Relaxed crystal structures

InCl (P213), relaxed in r2SCAN+rVV10:
{"group": "P2_13", "cell": {"a": 6.163}, "sites": [["In", "4a", 0.2107, 0.2107, 0.2107], ["Cl", "4a", 0.8479, 0.8479, 0.8479]]}

InCl (R3), relaxed in r2SCAN+rVV10:
{"group": "R3", "cell": {"a": 9.235, "c": 9.178}, "sites": [["In", "3a", 0, 0, 0], ["In", "9b", 0.006, 0.54, 0.0909], ["Cl", "3a", 0, 0, 0.5631], ["Cl", "9b", 0.1199, 0.4217, 0.8641]]}

TlIn3Cl4 (R3), relaxed in r2SCAN+rVV10:
{"group": "R3", "cell": {"a": 9.465, "c": 8.852}, "sites": [["Tl", "3a", 0, 0, 0], ["In", "9b", 0.0391, 0.575, 0.1054], ["Cl", "3a", 0, 0, 0.6043], ["Cl", "9b", 0.139, 0.4147, 0.9213]]}

In4BrCl3 (R3), relaxed in r2SCAN+rVV10:
{"group": "R3", "cell": {"a": 9.401, "c": 9.264}, "sites": [["In", "3a", 0, 0, 0], ["In", "9b", -0.0041, 0.5289, 0.0801], ["Br", "3a", 0, 0, 0.5585], ["Cl", "9b", 0.1214, 0.4207, 0.8561]]}

TlInBrCl (P21/m), relaxed in r2SCAN+rVV10:
{"group": "P2_1/m", "cell": {"a": 8.559, "b": 4.619, "c": 6.511, "beta": 109.02}, "sites": [["In", "2e", 0.3153, 0.25, 0.2322], ["Tl", "2e", 0.7913, 0.25, 0.1943], ["Cl", "2e", 0.4236, 0.25, 0.6754], ["Br", "2e", 0.9207, 0.25, 0.7096]]}

TlInCl2 (Pnma), relaxed in r2SCAN+rVV10:
{"group": "Pnma", "cell": {"a": 12.152, "b": 4.511, "c": 8.45}, "sites": [["In", "4c", 0.1313, 0.25, 0.1322], ["Tl", "4c", 0.1516, 0.25, 0.62], ["Cl", "4c", 0.9066, 0.25, 0.1209], ["Cl", "4c", 0.903, 0.25, 0.6338]]}

TlInCl2 (P-1), relaxed in r2SCAN+rVV10:
{"group": "P-1", "cell": {"a": 6.178, "b": 6.266, "c": 6.414, "alpha": 106.68, "beta": 100.72, "gamma": 99.71}, "sites": [["In", "2i", 0.1409, 0.9183, 0.2079], ["Tl", "2i", 0.6279, 0.3447, 0.2203], ["Cl", "2i", 0.2751, 0.1219, 0.6854], ["Cl", "2i", 0.1621, 0.5022, 0.2747]]}
